Relaxed structures: Sr4Sb2O

A uniaxial stress strained Sr4Sb2O along [001]. Positive strain is tensile. Indices refer to the conventional cell of the ordered crystal (I4mm). The atoms and the rest of the lattice relaxed, so that the only stress is the imposed one.

Sr4Sb2O (I4mm), -2% uniaxial strain along [001], relaxed in PBEsol:
{"group": "I4mm", "cell": {"a": 4.942, "c": 16.852}, "sites": [["O", "2a", 0, 0, 0.8354], ["Sb", "2a", 0, 0, 0.1973], ["Sb", "2a", 0, 0, 0.4734], ["Sr", "2a", 0, 0, 0.0028], ["Sr", "2a", 0, 0, 0.6678], ["Sr", "4b", 0, 0.5, 0.3353]]}

Sr4Sb2O (I4mm), -2% uniaxial strain along [001], relaxed in r2SCAN:
{"group": "I4mm", "cell": {"a": 4.998, "c": 17.013}, "sites": [["O", "2a", 0, 0, 0.8354], ["Sb", "2a", 0, 0, 0.1974], ["Sb", "2a", 0, 0, 0.4733], ["Sr", "2a", 0, 0, 0.0029], ["Sr", "2a", 0, 0, 0.6677], ["Sr", "4b", 0, 0.5, 0.3353]]}

Sr4Sb2O (I4mm), -1% uniaxial strain along [001], relaxed in PBEsol (doubtful):
{"group": "I4mm", "cell": {"a": 4.93, "c": 17.024}, "sites": [["O", "2a", 0, 0, 0.8406], ["Sb", "2a", 0, 0, 0.197], ["Sb", "2a", 0, 0, 0.4729], ["Sr", "2a", 0, 0, 0.0011], ["Sr", "2a", 0, 0, 0.6647], ["Sr", "4b", 0, 0.5, 0.3355]]}

Sr4Sb2O (I4mm), +1% uniaxial strain along [001], relaxed in PBEsol:
{"group": "I4mm", "cell": {"a": 4.908, "c": 17.368}, "sites": [["O", "2a", 0, 0, 0.8483], ["Sb", "2a", 0, 0, 0.197], ["Sb", "2a", 0, 0, 0.4719], ["Sr", "2a", 0, 0, 0.6594], ["Sr", "2a", 0, 0, 0.999], ["Sr", "4b", 0, 0.5, 0.3358]]}

Sr4Sb2O (I4mm), +1% uniaxial strain along [001], relaxed in r2SCAN:
{"group": "I4mm", "cell": {"a": 4.965, "c": 17.534}, "sites": [["O", "2a", 0, 0, 0.8466], ["Sb", "2a", 0, 0, 0.1972], ["Sb", "2a", 0, 0, 0.4721], ["Sr", "2a", 0, 0, 0.6603], ["Sr", "2a", 0, 0, 0.9994], ["Sr", "4b", 0, 0.5, 0.3359]]}

Sr4Sb2O (I4mm), +2% uniaxial strain along [001], relaxed in PBEsol:
{"group": "I4mm", "cell": {"a": 4.898, "c": 17.54}, "sites": [["O", "2a", 0, 0, 0.8505], ["Sb", "2a", 0, 0, 0.1972], ["Sb", "2a", 0, 0, 0.4716], ["Sr", "2a", 0, 0, 0.6576], ["Sr", "2a", 0, 0, 0.9983], ["Sr", "4b", 0, 0.5, 0.336]]}

Sr4Sb2O (I4mm), +2% uniaxial strain along [001], relaxed in r2SCAN:
{"group": "I4mm", "cell": {"a": 4.955, "c": 17.708}, "sites": [["O", "2a", 0, 0, 0.8491], ["Sb", "2a", 0, 0, 0.1975], ["Sb", "2a", 0, 0, 0.4718], ["Sr", "2a", 0, 0, 0.6583], ["Sr", "2a", 0, 0, 0.9986], ["Sr", "4b", 0, 0.5, 0.336]]}

Sr4Sb2O (I4mm), +2% uniaxial strain along [001], other dimensions held, relaxed in PBEsol:
{"group": "I4mm", "cell": {"a": 4.919, "c": 17.54}, "sites": [["O", "2a", 0, 0, 0.8504], ["Sb", "2a", 0, 0, 0.1974], ["Sb", "2a", 0, 0, 0.4715], ["Sr", "2a", 0, 0, 0.6578], ["Sr", "2a", 0, 0, 0.9982], ["Sr", "4b", 0, 0.5, 0.336]]}

Sr4Sb2O (I4mm), +2% uniaxial strain along [001], other dimensions held, relaxed in r2SCAN:
{"group": "I4mm", "cell": {"a": 4.975, "c": 17.708}, "sites": [["O", "2a", 0, 0, 0.8489], ["Sb", "2a", 0, 0, 0.1976], ["Sb", "2a", 0, 0, 0.4717], ["Sr", "2a", 0, 0, 0.6585], ["Sr", "2a", 0, 0, 0.9984], ["Sr", "4b", 0, 0.5, 0.3361]]}
